Relaxed structures from a DFT study of these cases:
- bis(ethylcyclopentadienyl)ruthenium adsorbed on a full inhibitor layer of butylamine (bound by BuNH2 → C4H10N* + ½ H2; 2.5 per nm²) on bare Ru(0001)
- the reaction Ru(EtCp)2 → C14H17Ru* + H* (by C-H scission; Ru(EtCp)2 = bis(ethylcyclopentadienyl)ruthenium) at a full inhibitor layer of butylamine (bound by BuNH2 → C4H10N* + ½ H2; 2.5 per nm²) on bare Ru(0001)
- the reaction [C4H9N]H* + Ru(EtCp)2 → [C4H9N]Ru(EtCp)* + EtCpH (Ru(EtCp)2 = bis(ethylcyclopentadienyl)ruthenium) at a full inhibitor layer of butylamine (bound by BuNH2 → C4H10N* + ½ H2; 2.5 per nm²) on bare Ru(0001)
- bis(ethylcyclopentadienyl)ruthenium adsorbed on a full inhibitor layer of butylamine (bound by BuNH2 → C4H10N* + ½ H2; 2.5 per nm²), less one molecule per cell, on bare Ru(0001)
- the reaction Ru(EtCp)2 → C14H17Ru* + H* (by C-H scission; Ru(EtCp)2 = bis(ethylcyclopentadienyl)ruthenium) at a full inhibitor layer of butylamine (bound by BuNH2 → C4H10N* + ½ H2; 2.5 per nm²), less one molecule per cell, on bare Ru(0001)

They can include metastable forms and reference structures, such as a clean host or a free molecule. Learned potentials proposed many of the starting structures, and made any amorphous part.

A slab (C30H58N4Ru101), relaxed in r2SCAN+rVV10 with the first 50 atoms held:
193
Lattice="13.485 0 0 -6.7425 11.6784 0 0 0 30" pbc="T T F"
Ru 0 1.557 6
Ru 2.697 1.557 6
Ru 5.394 1.557 6
Ru 8.091 1.557 6
Ru 10.788 1.557 6
Ru -1.349 3.893 6
Ru 1.348 3.893 6
Ru 4.045 3.893 6
Ru 6.742 3.893 6
Ru 9.439 3.893 6
Ru -2.697 6.229 6
Ru 0 6.229 6
Ru 2.697 6.229 6
Ru 5.394 6.229 6
Ru 8.091 6.229 6
Ru -4.046 8.564 6
Ru -1.349 8.564 6
Ru 1.348 8.564 6
Ru 4.045 8.564 6
Ru 6.742 8.564 6
Ru -5.394 10.9 6
Ru -2.697 10.9 6
Ru 0 10.9 6
Ru 2.697 10.9 6
Ru 5.394 10.9 6
Ru 1.348 0.779 8.126
Ru 4.045 0.779 8.126
Ru 6.742 0.779 8.126
Ru 9.439 0.779 8.126
Ru 12.136 0.779 8.126
Ru 0 3.114 8.126
Ru 2.697 3.114 8.126
Ru 5.394 3.114 8.126
Ru 8.091 3.114 8.126
Ru 10.788 3.114 8.126
Ru -1.349 5.45 8.126
Ru 1.348 5.45 8.126
Ru 4.045 5.45 8.126
Ru 6.742 5.45 8.126
Ru 9.439 5.45 8.126
Ru -2.697 7.786 8.126
Ru 0 7.786 8.126
Ru 2.697 7.786 8.126
Ru 5.394 7.786 8.126
Ru 8.091 7.786 8.126
Ru -4.046 10.121 8.126
Ru -1.349 10.121 8.126
Ru 1.348 10.121 8.126
Ru 4.045 10.121 8.126
Ru 6.742 10.121 8.126
Ru 2.712 1.557 10.239
Ru 5.399 1.552 10.25
Ru 10.789 1.562 10.245
Ru 1.339 3.88 10.229
Ru 4.046 3.898 10.23
Ru 6.741 3.896 10.218
Ru 5.397 6.236 10.245
Ru 8.086 6.221 10.243
Ru 1.361 8.559 10.25
Ru 4.053 8.567 10.235
Ru -5.392 10.896 10.247
Ru -2.693 10.894 10.234
Ru 2.698 10.897 10.242
Ru 5.393 10.918 10.243
Ru -0.014 1.552 10.254
Ru 8.089 1.561 10.255
Ru -1.345 3.906 10.254
Ru 9.438 3.903 10.255
Ru -2.679 6.221 10.275
Ru -0.012 6.222 10.265
Ru 2.7 6.242 10.256
Ru -4.039 8.559 10.258
Ru -1.347 8.558 10.272
Ru 6.744 8.561 10.258
Ru -0.009 10.893 10.257
Ru 1.385 0.799 12.29
Ru 4.059 0.804 12.275
Ru 6.741 0.772 12.342
Ru 9.44 0.777 12.296
Ru -0.004 3.09 12.281
Ru 2.738 3.099 12.257
Ru 5.367 3.133 12.274
Ru 8.077 3.113 12.29
Ru 10.805 3.092 12.31
Ru 1.379 5.396 12.289
Ru 4.065 5.442 12.27
Ru 6.709 5.456 12.349
Ru 9.397 5.486 12.335
Ru -2.694 7.796 12.299
Ru 0.031 7.792 12.322
Ru 5.355 7.783 12.282
Ru 8.087 7.801 12.28
Ru -4.033 10.084 12.282
Ru 1.373 10.138 12.279
Ru 4.017 10.112 12.289
Ru 6.723 10.124 12.324
Ru 12.163 0.722 12.371
Ru 2.672 7.798 12.399
Ru -1.388 10.138 12.378
Ru -1.322 5.383 12.47
H 9.356 2.332 13.374
H 0.573 7.695 14.22
H 6.575 10.503 14.165
C 1.72 7.734 14.344
C 5.953 11.49 14.258
N 1.443 0.863 14.439
N 1.606 5.235 14.401
N 6.664 0.71 14.523
C 6.625 5.713 14.502
N 9.088 5.709 14.46
H 7.92 7.452 14.523
C -1.279 10.244 14.541
H 2.268 4.481 14.572
C -1.454 4.96 14.586
H 4.175 10.307 14.57
H 2.101 0.152 14.736
H 1.854 1.766 14.658
H 11.256 2.857 14.707
H 5.789 6.402 14.701
H -0.275 9.828 14.686
H -4.167 9.983 14.661
H 7.539 0.284 14.824
H 4.617 0.556 14.827
H 6.677 1.676 14.84
H 5.556 3.873 14.822
H 9.086 4.763 14.833
H 0.701 4.918 14.772
H 9.927 6.143 14.833
H 2.036 9.843 14.832
H 10.145 0.966 14.94
C 7.89 6.42 14.933
H -2.309 8.385 14.857
C 0.139 0.679 15.09
C 2.037 6.449 15.089
C 4.804 11.013 15.142
C -1.226 11.655 15.092
H -0.299 1.668 15.243
C -2.124 3.829 15.182
H 3.119 6.384 15.234
H 7.246 3.779 15.265
C 6.364 4.438 15.312
C 1.945 8.88 15.356
C -2.218 9.357 15.363
C -1.483 5.949 15.64
H -1.027 6.926 15.575
C -3.616 9.889 15.615
C 10.658 0.416 15.735
H 4.053 8.433 15.672
H 7.958 6.54 16.031
H 1.062 8.965 16.01
H 5.23 10.412 15.96
H 0.295 0.226 16.085
H 1.559 6.467 16.078
H -3.601 10.856 16.129
H -4.201 9.2 16.23
H -1.153 11.653 16.197
H 11.228 1.137 16.329
C 3.161 8.667 16.258
H -1.752 9.148 16.343
C 10.75 4.191 16.431
H 3.157 11.654 16.389
H 1.863 2.596 16.462
C -2.337 5.54 16.728
Ru -0.64 4.241 16.773
C 5.971 4.692 16.769
H 5.073 5.315 16.815
H 3.363 9.557 16.852
H 10.101 3.567 17.031
H 2.996 7.848 16.957
C 1.218 3.08 17.179
H 5.758 3.758 17.296
H 6.757 5.212 17.323
H 2.184 5.076 17.397
H -3.543 7.154 17.367
H -0.275 1.493 17.726
C 1.396 4.399 17.685
C -2.85 6.43 17.818
C 0.104 2.494 17.852
H 0.273 7.323 17.94
H -2.026 7.03 18.216
H 9.032 5.177 18.568
C 0.4 4.65 18.676
H 1.841 7.103 18.717
C -0.398 3.465 18.77
C 9.917 5.697 18.942
C 0.766 7.149 18.9
H -1.232 3.323 19.442
H 10.566 4.952 19.404
C 0.263 5.863 19.541
H 0.58 8.009 19.545
H 9.59 6.392 19.716
H -0.786 5.972 19.831
H 0.813 5.686 20.474

A slab (C16H40N4Ru100), relaxed in r2SCAN+rVV10 with the first 50 atoms held:
160
Lattice="13.485 0 0 -6.7425 11.6784 0 0 0 25" pbc="T T F"
Ru 0 1.557 6
Ru 2.697 1.557 6
Ru 5.394 1.557 6
Ru 8.091 1.557 6
Ru 10.788 1.557 6
Ru -1.349 3.893 6
Ru 1.348 3.893 6
Ru 4.045 3.893 6
Ru 6.742 3.893 6
Ru 9.439 3.893 6
Ru -2.697 6.229 6
Ru 0 6.229 6
Ru 2.697 6.229 6
Ru 5.394 6.229 6
Ru 8.091 6.229 6
Ru -4.046 8.564 6
Ru -1.349 8.564 6
Ru 1.348 8.564 6
Ru 4.045 8.564 6
Ru 6.742 8.564 6
Ru -5.394 10.9 6
Ru -2.697 10.9 6
Ru 0 10.9 6
Ru 2.697 10.9 6
Ru 5.394 10.9 6
Ru 1.348 0.779 8.126
Ru 4.045 0.779 8.126
Ru 6.742 0.779 8.126
Ru 9.439 0.779 8.126
Ru 12.136 0.779 8.126
Ru 0 3.114 8.126
Ru 2.697 3.114 8.126
Ru 5.394 3.114 8.126
Ru 8.091 3.114 8.126
Ru 10.788 3.114 8.126
Ru -1.349 5.45 8.126
Ru 1.348 5.45 8.126
Ru 4.045 5.45 8.126
Ru 6.742 5.45 8.126
Ru 9.439 5.45 8.126
Ru -2.697 7.786 8.126
Ru 0 7.786 8.126
Ru 2.697 7.786 8.126
Ru 5.394 7.786 8.126
Ru 8.091 7.786 8.126
Ru -4.046 10.121 8.126
Ru -1.349 10.121 8.126
Ru 1.348 10.121 8.126
Ru 4.045 10.121 8.126
Ru 6.742 10.121 8.126
Ru 10.787 1.553 10.243
Ru -1.346 3.897 10.237
Ru 1.344 3.877 10.245
Ru 4.039 3.897 10.245
Ru 6.746 3.898 10.233
Ru 5.393 6.231 10.241
Ru 8.085 6.221 10.248
Ru 1.363 8.561 10.241
Ru 4.049 8.561 10.236
Ru -5.396 10.902 10.25
Ru -2.693 10.899 10.237
Ru 2.7 10.905 10.241
Ru 5.396 10.915 10.248
Ru -0.011 1.55 10.253
Ru 2.699 1.554 10.261
Ru 5.392 1.551 10.258
Ru 8.091 1.56 10.262
Ru 9.43 3.897 10.257
Ru -2.694 6.227 10.257
Ru -0.001 6.225 10.256
Ru 2.699 6.236 10.256
Ru -4.045 8.559 10.255
Ru -1.352 8.566 10.268
Ru 6.741 8.56 10.257
Ru -0.011 10.896 10.263
Ru 1.345 0.782 12.34
Ru 4.038 0.802 12.293
Ru 9.445 0.784 12.291
Ru -0.023 3.127 12.285
Ru 2.726 3.107 12.285
Ru 5.357 3.134 12.282
Ru 8.098 3.102 12.284
Ru 10.801 3.12 12.287
Ru -1.355 5.444 12.288
Ru 1.352 5.409 12.328
Ru 4.059 5.432 12.286
Ru -2.692 7.784 12.293
Ru 0.013 7.788 12.31
Ru 5.377 7.797 12.285
Ru 8.075 7.809 12.292
Ru -4.052 10.098 12.293
Ru 1.388 10.143 12.275
Ru 4.053 10.112 12.284
Ru 6.736 10.075 12.285
Ru 6.741 0.777 12.352
Ru 12.112 0.782 12.382
Ru 6.734 5.449 12.374
Ru 9.446 5.458 12.352
Ru 2.664 7.797 12.368
Ru -1.38 10.125 12.38
H 0.682 7.861 14.309
C 1.819 7.826 14.367
N 6.657 0.685 14.532
N 1.208 0.789 14.519
N 1.335 5.427 14.51
C 6.85 5.483 14.545
N 9.316 5.612 14.529
C -1.222 10.185 14.545
C 12.242 0.648 14.553
H 10.756 3.033 14.596
H 8.054 7.276 14.64
H -4.061 9.924 14.616
H -0.205 9.803 14.699
H 1.995 9.961 14.699
H 5.67 11.249 14.718
H 7.536 0.267 14.828
H 4.61 0.468 14.821
H 2.036 1.281 14.844
H -0.037 2.434 14.809
H 7.59 3.464 14.799
H 5.839 3.616 14.79
H 1.672 4.52 14.819
H 0.349 5.492 14.755
H -3.351 6.137 14.826
H 4.323 9.069 14.818
H -5.446 11.499 14.818
H 10.114 0.571 14.876
H 6.651 1.64 14.875
H 9.414 4.675 14.912
H 5.97 6.058 14.863
H -2.175 8.289 14.893
C 8.071 6.241 15.023
H 3.16 6.265 15.042
C -0.023 1.368 15.089
C 2.1 6.528 15.113
C -1.216 11.598 15.094
C 6.757 4.093 15.174
C 2.199 9.024 15.245
C 10.995 1.016 15.364
C -2.137 9.279 15.374
C 10.762 2.505 15.567
C -3.551 9.79 15.588
C 3.655 9.043 15.689
H 9.8 2.689 16.056
H 8.115 6.319 16.123
H 1.552 9.04 16.139
H -3.562 10.748 16.116
H 0.024 1.318 16.194
H 11.545 2.968 16.173
H 1.843 6.621 16.184
H -4.155 9.082 16.16
H -1.15 11.601 16.199
H 3.912 8.153 16.269
H 3.863 9.917 16.309
H 11.059 0.548 16.361
H -1.679 9.118 16.365
C 6.736 4.051 16.704
H 6.564 3.035 17.072
H 7.676 4.397 17.14
H 5.937 4.686 17.094

A slab (C16H40N4Ru100), relaxed in r2SCAN+rVV10 with the first 50 atoms held:
160
Lattice="13.485 0 0 -6.7425 11.6784 0 0 0 25" pbc="T T F"
Ru 0 1.557 6
Ru 2.697 1.557 6
Ru 5.394 1.557 6
Ru 8.091 1.557 6
Ru 10.788 1.557 6
Ru -1.349 3.893 6
Ru 1.348 3.893 6
Ru 4.045 3.893 6
Ru 6.742 3.893 6
Ru 9.439 3.893 6
Ru -2.697 6.229 6
Ru 0 6.229 6
Ru 2.697 6.229 6
Ru 5.394 6.229 6
Ru 8.091 6.229 6
Ru -4.046 8.564 6
Ru -1.349 8.564 6
Ru 1.348 8.564 6
Ru 4.045 8.564 6
Ru 6.742 8.564 6
Ru -5.394 10.9 6
Ru -2.697 10.9 6
Ru 0 10.9 6
Ru 2.697 10.9 6
Ru 5.394 10.9 6
Ru 1.348 0.779 8.126
Ru 4.045 0.779 8.126
Ru 6.742 0.779 8.126
Ru 9.439 0.779 8.126
Ru 12.136 0.779 8.126
Ru 0 3.114 8.126
Ru 2.697 3.114 8.126
Ru 5.394 3.114 8.126
Ru 8.091 3.114 8.126
Ru 10.788 3.114 8.126
Ru -1.349 5.45 8.126
Ru 1.348 5.45 8.126
Ru 4.045 5.45 8.126
Ru 6.742 5.45 8.126
Ru 9.439 5.45 8.126
Ru -2.697 7.786 8.126
Ru 0 7.786 8.126
Ru 2.697 7.786 8.126
Ru 5.394 7.786 8.126
Ru 8.091 7.786 8.126
Ru -4.046 10.121 8.126
Ru -1.349 10.121 8.126
Ru 1.348 10.121 8.126
Ru 4.045 10.121 8.126
Ru 6.742 10.121 8.126
Ru 10.79 1.554 10.243
Ru -1.345 3.891 10.237
Ru 6.747 3.9 10.233
Ru 2.693 6.236 10.249
Ru 5.396 6.232 10.244
Ru -4.046 8.561 10.25
Ru -1.354 8.573 10.249
Ru 1.352 8.561 10.229
Ru 4.042 8.562 10.248
Ru -2.695 10.902 10.234
Ru 2.694 10.903 10.245
Ru -0.006 1.555 10.257
Ru 2.702 1.557 10.26
Ru 5.395 1.552 10.26
Ru 8.093 1.56 10.263
Ru 1.343 3.886 10.253
Ru 4.043 3.895 10.251
Ru 9.434 3.896 10.257
Ru -2.692 6.225 10.258
Ru 0.003 6.225 10.255
Ru 8.089 6.221 10.25
Ru 6.744 8.56 10.262
Ru -5.396 10.903 10.25
Ru -0.013 10.899 10.258
Ru 5.396 10.915 10.253
Ru 1.355 0.784 12.342
Ru 4.043 0.803 12.293
Ru 6.753 0.771 12.349
Ru 9.45 0.783 12.29
Ru -0.017 3.138 12.295
Ru 2.724 3.106 12.285
Ru 5.366 3.126 12.287
Ru 8.104 3.102 12.284
Ru 10.802 3.112 12.291
Ru -1.335 5.448 12.295
Ru 4.062 5.423 12.279
Ru 9.457 5.457 12.347
Ru -2.67 7.788 12.286
Ru -0.023 7.778 12.27
Ru 5.409 7.797 12.281
Ru 8.084 7.809 12.295
Ru -4.045 10.096 12.291
Ru 1.376 10.116 12.274
Ru 4.04 10.118 12.292
Ru 6.749 10.084 12.283
Ru 12.126 0.784 12.384
Ru 1.359 5.443 12.355
Ru 6.744 5.445 12.381
Ru 2.707 7.797 12.36
Ru -1.361 10.117 12.379
N 6.762 0.636 14.526
C 12.277 0.59 14.549
N 1.242 0.771 14.522
N 1.513 5.61 14.531
N 9.352 5.597 14.525
C 2.732 7.755 14.527
C -1.092 10.118 14.536
H 10.796 2.953 14.644
C 6.888 5.448 14.552
H -0.065 9.718 14.647
H -3.92 9.889 14.647
H 8.079 7.249 14.657
H 3.908 9.546 14.661
H 5.726 11.19 14.694
H 7.663 0.222 14.761
H 2.06 1.283 14.843
H 7.644 3.429 14.77
H 5.893 3.57 14.793
H 3.583 5.776 14.761
H -3.316 6.127 14.819
H 0.654 6.074 14.821
H 4.858 8.077 14.785
H 1.804 8.261 14.844
H -5.383 11.482 14.812
H 4.739 0.375 14.904
H 10.15 0.482 14.858
H 6.762 1.582 14.896
H -0.03 2.387 14.851
H 1.478 4.662 14.894
H 9.462 4.658 14.9
H 6.008 6.009 14.894
H -2.048 8.223 14.886
C 8.106 6.212 15.032
C 0.001 1.316 15.105
C 2.684 6.34 15.064
C 3.906 8.535 15.109
C -1.069 11.517 15.12
C 6.814 4.05 15.166
C 11.023 0.921 15.366
C -1.997 9.209 15.374
C 10.774 2.404 15.601
C -3.407 9.727 15.611
H 9.797 2.572 16.066
H 8.155 6.28 16.133
H 0.048 1.238 16.208
H 11.536 2.854 16.244
H 2.646 6.314 16.166
H -4.011 9.009 16.171
H -3.409 10.671 16.163
H -0.947 11.49 16.22
H 11.082 0.423 16.348
H -1.527 9.038 16.357
C 3.92 8.697 16.631
C 6.821 3.991 16.697
H 4.74 9.351 16.941
H 2.984 9.141 16.982
H 6.648 2.972 17.057
H 7.77 4.327 17.119
H 6.032 4.627 17.107
H 4.052 7.741 17.143

A slab (C30H58N4Ru101), relaxed in r2SCAN+rVV10 with the first 50 atoms held:
193
Lattice="13.485 0 0 -6.7425 11.6784 0 0 0 30" pbc="T T F"
Ru 0 1.557 6
Ru 2.697 1.557 6
Ru 5.394 1.557 6
Ru 8.091 1.557 6
Ru 10.788 1.557 6
Ru -1.349 3.893 6
Ru 1.348 3.893 6
Ru 4.045 3.893 6
Ru 6.742 3.893 6
Ru 9.439 3.893 6
Ru -2.697 6.229 6
Ru 0 6.229 6
Ru 2.697 6.229 6
Ru 5.394 6.229 6
Ru 8.091 6.229 6
Ru -4.046 8.564 6
Ru -1.349 8.564 6
Ru 1.348 8.564 6
Ru 4.045 8.564 6
Ru 6.742 8.564 6
Ru -5.394 10.9 6
Ru -2.697 10.9 6
Ru 0 10.9 6
Ru 2.697 10.9 6
Ru 5.394 10.9 6
Ru 1.348 0.779 8.126
Ru 4.045 0.779 8.126
Ru 6.742 0.779 8.126
Ru 9.439 0.779 8.126
Ru 12.136 0.779 8.126
Ru 0 3.114 8.126
Ru 2.697 3.114 8.126
Ru 5.394 3.114 8.126
Ru 8.091 3.114 8.126
Ru 10.788 3.114 8.126
Ru -1.349 5.45 8.126
Ru 1.348 5.45 8.126
Ru 4.045 5.45 8.126
Ru 6.742 5.45 8.126
Ru 9.439 5.45 8.126
Ru -2.697 7.786 8.126
Ru 0 7.786 8.126
Ru 2.697 7.786 8.126
Ru 5.394 7.786 8.126
Ru 8.091 7.786 8.126
Ru -4.046 10.121 8.126
Ru -1.349 10.121 8.126
Ru 1.348 10.121 8.126
Ru 4.045 10.121 8.126
Ru 6.742 10.121 8.126
Ru 10.787 1.558 10.237
Ru -1.345 3.89 10.242
Ru 6.745 3.899 10.233
Ru 5.398 6.229 10.246
Ru 8.089 6.218 10.248
Ru -4.044 8.557 10.245
Ru -1.352 8.571 10.244
Ru 1.349 8.561 10.232
Ru 4.04 8.561 10.248
Ru -5.394 10.908 10.246
Ru -2.692 10.903 10.234
Ru 2.693 10.904 10.235
Ru 5.396 10.919 10.241
Ru -0.002 1.562 10.257
Ru 2.698 1.557 10.265
Ru 5.392 1.552 10.262
Ru 8.089 1.56 10.266
Ru 1.343 3.899 10.265
Ru 4.044 3.898 10.261
Ru 9.435 3.897 10.256
Ru -2.69 6.226 10.257
Ru 0.012 6.22 10.266
Ru 2.677 6.237 10.255
Ru 6.749 8.559 10.255
Ru -0.014 10.9 10.257
Ru 4.038 0.8 12.298
Ru 9.442 0.78 12.285
Ru -0.014 3.135 12.306
Ru 2.712 3.081 12.29
Ru 5.369 3.113 12.288
Ru 8.104 3.104 12.286
Ru 10.801 3.107 12.288
Ru -1.329 5.433 12.29
Ru 4.05 5.447 12.29
Ru 9.465 5.461 12.35
Ru -2.671 7.79 12.282
Ru -0.012 7.781 12.272
Ru 5.421 7.808 12.273
Ru 8.09 7.807 12.287
Ru -4.042 10.09 12.283
Ru 1.378 10.117 12.271
Ru 4.042 10.119 12.274
Ru 6.75 10.081 12.262
Ru 1.335 0.768 12.356
Ru 6.745 0.768 12.35
Ru 12.102 0.779 12.363
Ru 1.359 5.419 12.442
Ru 6.757 5.436 12.378
Ru 2.716 7.822 12.356
Ru -1.361 10.111 12.384
H 4.072 5.861 14.187
N 1.04 0.419 14.506
C 12.079 0.419 14.501
N 6.767 0.606 14.528
H 2.448 4.385 14.523
C 6.928 5.38 14.543
N 9.37 5.638 14.529
C 2.832 7.663 14.502
H -0.009 6.892 14.58
H 5.615 8.384 14.564
H -3.96 10.056 14.582
C -1.15 10.123 14.553
H 5.426 11 14.581
H -5.747 11.082 14.596
H 7.65 0.149 14.748
H 9.939 0.476 14.734
H 10.744 2.873 14.712
H 7.769 3.376 14.669
N 2.05 5.313 14.651
H 8.031 7.237 14.653
H 1.773 7.802 14.736
H -0.144 9.682 14.696
H 6.018 3.465 14.805
H -3.323 6.203 14.826
C 3.175 6.232 14.811
H 4.735 0.411 14.895
H 6.812 1.546 14.909
H 9.516 4.708 14.916
H 6.021 5.871 14.91
H -2.212 8.28 14.889
H 3.434 9.681 14.945
H 1.893 0.696 14.984
H -0.125 2.082 15.006
H -1.461 4.731 14.978
C 8.101 6.203 15.03
C -0.162 0.995 15.139
C 6.945 3.968 15.127
C -1.09 11.527 15.123
C 10.83 0.799 15.301
C 3.598 8.676 15.358
C -2.12 9.265 15.372
H 1.832 2.466 15.525
C 5.089 8.437 15.535
C 10.699 2.274 15.637
C -0.286 6.533 15.565
C -3.505 9.85 15.566
C -1.058 5.356 15.767
H 3.615 6.14 15.813
H 3.912 4.034 15.851
H 9.748 2.487 16.136
H 8.144 6.275 16.133
H 5.3 7.509 16.07
H -4.17 9.155 16.085
H 5.557 9.254 16.094
H -3.482 10.787 16.132
H 10.806 0.223 16.242
H -0.135 0.781 16.227
H -0.978 11.508 16.226
H 11.51 2.613 16.287
C 2.027 3.065 16.398
H 3.146 8.692 16.367
H -1.688 9.071 16.369
Ru 0.983 5.046 16.587
C 3.388 3.637 16.722
C 7.061 3.885 16.652
C 0.112 7.076 16.815
H 6.914 2.861 17.014
H 8.039 4.219 17.011
H 0.683 7.979 16.969
H 6.305 4.517 17.124
H 4.059 2.886 17.177
C -1.138 5.169 17.179
C 1.206 3.137 17.544
H 4.501 6.131 17.639
H 0.312 2.566 17.749
H -1.65 4.365 17.69
C 2.915 4.698 17.701
C -0.425 6.228 17.833
C 1.767 4.171 18.363
C 3.822 5.686 18.371
H 3.228 6.513 18.775
H 5.226 4.203 19.129
H -1.316 8.469 19.148
H 1.385 4.499 19.319
C -0.396 6.507 19.3
H -2.465 7.159 19.408
C 4.64 5.046 19.498
H 0.589 6.888 19.585
C -1.474 7.527 19.677
H -0.557 5.58 19.858
H 5.332 5.767 19.94
H 3.986 4.673 20.288
H -1.462 7.729 20.749

A slab (C23H48N4Ru101), relaxed in r2SCAN+rVV10 with the first 50 atoms held:
176
Lattice="13.485 0 0 -6.7425 11.6784 0 0 0 30" pbc="T T F"
Ru 0 1.557 6
Ru 2.697 1.557 6
Ru 5.394 1.557 6
Ru 8.091 1.557 6
Ru 10.788 1.557 6
Ru -1.349 3.893 6
Ru 1.348 3.893 6
Ru 4.045 3.893 6
Ru 6.742 3.893 6
Ru 9.439 3.893 6
Ru -2.697 6.229 6
Ru 0 6.229 6
Ru 2.697 6.229 6
Ru 5.394 6.229 6
Ru 8.091 6.229 6
Ru -4.046 8.564 6
Ru -1.349 8.564 6
Ru 1.348 8.564 6
Ru 4.045 8.564 6
Ru 6.742 8.564 6
Ru -5.394 10.9 6
Ru -2.697 10.9 6
Ru 0 10.9 6
Ru 2.697 10.9 6
Ru 5.394 10.9 6
Ru 1.348 0.779 8.126
Ru 4.045 0.779 8.126
Ru 6.742 0.779 8.126
Ru 9.439 0.779 8.126
Ru 12.136 0.779 8.126
Ru 0 3.114 8.126
Ru 2.697 3.114 8.126
Ru 5.394 3.114 8.126
Ru 8.091 3.114 8.126
Ru 10.788 3.114 8.126
Ru -1.349 5.45 8.126
Ru 1.348 5.45 8.126
Ru 4.045 5.45 8.126
Ru 6.742 5.45 8.126
Ru 9.439 5.45 8.126
Ru -2.697 7.786 8.126
Ru 0 7.786 8.126
Ru 2.697 7.786 8.126
Ru 5.394 7.786 8.126
Ru 8.091 7.786 8.126
Ru -4.046 10.121 8.126
Ru -1.349 10.121 8.126
Ru 1.348 10.121 8.126
Ru 4.045 10.121 8.126
Ru 6.742 10.121 8.126
Ru 10.789 1.557 10.238
Ru -1.35 3.892 10.24
Ru 1.337 3.893 10.248
Ru 4.045 3.895 10.243
Ru 6.748 3.899 10.231
Ru 5.397 6.232 10.247
Ru 1.353 8.563 10.242
Ru 4.043 8.563 10.25
Ru -2.693 10.899 10.235
Ru 2.695 10.901 10.238
Ru 5.395 10.915 10.248
Ru -0.005 1.554 10.255
Ru 2.702 1.553 10.261
Ru 5.395 1.551 10.258
Ru 8.092 1.561 10.262
Ru 9.435 3.897 10.256
Ru -2.69 6.227 10.262
Ru 0.003 6.224 10.251
Ru 2.685 6.236 10.257
Ru 8.089 6.221 10.25
Ru -4.046 8.56 10.251
Ru -1.35 8.569 10.253
Ru 6.745 8.559 10.262
Ru -5.395 10.905 10.25
Ru -0.01 10.897 10.258
Ru 1.344 0.789 12.348
Ru 4.046 0.802 12.294
Ru 6.756 0.775 12.344
Ru 9.448 0.78 12.284
Ru -0.026 3.133 12.292
Ru 2.72 3.09 12.269
Ru 5.366 3.125 12.283
Ru 8.106 3.104 12.283
Ru 10.802 3.108 12.291
Ru -1.327 5.443 12.302
Ru 4.07 5.436 12.268
Ru 9.461 5.454 12.348
Ru -2.677 7.792 12.29
Ru -0.019 7.775 12.286
Ru 5.404 7.802 12.286
Ru 8.081 7.806 12.296
Ru -4.048 10.098 12.29
Ru 1.38 10.123 12.277
Ru 4.042 10.111 12.282
Ru 6.739 10.083 12.284
Ru 12.116 0.773 12.373
Ru 1.374 5.427 12.361
Ru 6.748 5.445 12.384
Ru 2.695 7.799 12.383
Ru -1.361 10.127 12.378
N 1.991 5.269 14.383
C 12.24 0.487 14.523
N 6.776 0.667 14.52
N 1.184 0.808 14.533
N 9.354 5.569 14.524
C -1.163 10.2 14.539
H 2.314 4.326 14.59
C 6.891 5.464 14.555
C 2.468 7.636 14.566
H 1.336 7.705 14.602
H -4.01 10.13 14.569
H 5.769 11.098 14.626
H 8.113 7.245 14.66
H -0.167 9.746 14.699
H 7.654 0.213 14.766
H 10.118 0.232 14.758
H 10.64 2.744 14.772
H 7.618 3.444 14.81
H 5.869 3.598 14.793
H -3.304 6.076 14.828
H -2.257 8.388 14.832
H -5.389 11.531 14.835
H 4.739 0.498 14.864
H 1.967 1.367 14.86
H 6.816 1.614 14.882
H -0.18 2.348 14.879
H 9.441 4.625 14.894
H 6.026 6.052 14.889
H 5.13 8.431 14.861
H 3.908 6.021 15.025
C 8.122 6.207 15.035
C 2.834 6.256 15.005
H 2.911 9.695 14.961
C -0.092 1.276 15.11
C -1.096 11.603 15.105
C 6.785 4.074 15.182
C 10.949 0.679 15.328
C -2.149 9.356 15.344
H -1.388 4.421 15.438
C 3.06 8.73 15.459
C -3.53 9.949 15.548
C 10.601 2.117 15.678
C 4.538 8.549 15.781
Ru 0.889 6.033 15.983
H 9.59 2.192 16.091
H 8.175 6.272 16.136
H -1.823 6.992 16.075
H -4.184 9.265 16.095
H -3.496 10.898 16.092
H -0.053 1.174 16.212
H 2.659 6.168 16.236
H -0.997 11.586 16.208
H 11.009 0.103 16.267
C -0.933 4.956 16.26
H -1.717 9.145 16.337
H 4.93 9.42 16.311
H 11.291 2.536 16.412
H 4.717 7.673 16.412
H 2.498 8.776 16.404
C -1.155 6.324 16.588
C 6.757 4.032 16.713
H 6.566 3.018 17.079
C 0.093 4.469 17.139
H 5.966 4.68 17.099
H 0.492 3.465 17.169
H 7.7 4.363 17.154
C -0.317 6.69 17.693
C 0.479 5.551 18.02
H -0.28 7.658 18.167
H 2.76 7.095 18.541
H 2.2 4.65 18.855
C 1.489 5.44 19.117
C 2.233 6.732 19.426
H 1.549 7.517 19.751
H 0.97 5.093 20.021
H 2.962 6.577 20.222
